Relaxed crystal structures

Mg2GeP2Se (I-4m2), relaxed in r2SCAN+rVV10:
{"group": "I-4m2", "cell": {"a": 3.919, "c": 18.04}, "sites": [["Ge", "2a", 0, 0, 0], ["P", "4f", 0, 0.5, 0.0749], ["Mg", "4e", 0, 0, 0.3389], ["Se", "2d", 0, 0.5, 0.75]]}

Mg3BeSe4 (I-42m), relaxed in r2SCAN+rVV10:
{"group": "I-42m", "cell": {"a": 5.75, "c": 11.384}, "sites": [["Be", "2a", 0, 0, 0], ["Mg", "2b", 0, 0, 0.5], ["Mg", "4d", 0, 0.5, 0.25], ["Se", "8i", 0.2267, 0.2267, 0.1155]]}

Mg4BeSe5 (I-4), relaxed in r2SCAN+rVV10:
{"group": "I-4", "cell": {"a": 9.103, "c": 5.791}, "sites": [["Be", "2a", 0, 0, 0], ["Mg", "8g", 0.3972, 0.2067, -0.0011], ["Se", "8g", 0.1842, 0.0883, 0.2232], ["Se", "2c", 0, 0.5, 0.25]]}
